Relaxed point defects in CoSi (P213)

Each is one defect in a periodic cell, named by the atoms that it adds and removes. Nearby atoms may have rearranged, and its site needn't be the most stable one. Unless it was free, the lattice is the bulk crystal's, which may come from another functional.

One interstitial Si atom (Co32Si33), relaxed in r2SCAN with the lattice free:
65
Lattice="-8.8328 0.0032 0.0416 -0.0417 0.0107 8.8419 8.7879 8.8996 8.8109" pbc="T T T"
Si -0.561 0.297 2.465
Si -4.761 0.397 2.611
Si 0.864 1.741 3.6
Si -0.437 3.444 3.843
Co -1.717 1.641 3.938
Co -5.907 1.724 3.968
Si -3.903 2.673 4.034
Si 2.576 4.03 4.818
Co -3.917 0.453 4.915
Co -8.423 0.275 5.049
Si -2.018 4.252 5.143
Co -0.502 2.715 6.102
Si -7.04 1.804 6.194
Si -2.619 1.805 6.246
Co -4.865 2.704 6.173
Si 6.137 6.309 6.254
Si -4.834 0.423 7.044
Si 3.954 4.863 7.046
Si -0.442 0.399 7.076
Co 1.739 3.958 7.051
Si -0.414 4.875 7.084
Co -2.725 4.013 7.19
Co -6.15 1.776 8.34
Co -1.761 1.768 8.383
Si -4.015 2.633 8.439
Si 0.401 2.627 8.363
Co -1.785 6.201 8.417
Co 2.648 6.217 8.382
Si 0.408 7.097 8.387
Si 4.799 7.083 8.424
Si 2.629 4.043 9.219
Co 0.489 4.898 9.238
Si 2.612 8.485 9.22
Si 6.981 8.462 9.176
Co -8.378 0.462 9.28
Co -3.979 0.472 9.3
Si -1.794 4.018 9.27
Co -3.965 4.912 9.355
Si -6.891 1.829 10.456
Co -0.457 7.173 10.514
Si -2.653 1.813 10.626
Co -0.443 2.586 10.55
Co -4.836 2.744 10.607
Si 1.784 6.288 10.616
Si 6.157 6.266 10.612
Co 3.911 7.148 10.575
Si -0.438 5.121 11.218
Si 3.971 4.858 11.464
Co 6.11 8.394 11.457
Co 1.678 8.548 11.543
Co 1.606 3.894 11.557
Co -2.535 3.999 11.588
Co 2.614 6.228 12.75
Co -1.81 6.235 12.835
Si 0.366 7.105 12.847
Si 4.769 7.101 12.834
Co 4.735 4.952 13.704
Si 6.961 8.427 13.664
Si 2.62 8.47 13.683
Co 0.415 5.078 13.796
Co 3.907 7.133 15.017
Si 1.768 6.296 15.078
Co -0.564 7.119 15.078
Co 1.728 8.443 15.918
Co 6.087 8.451 15.921
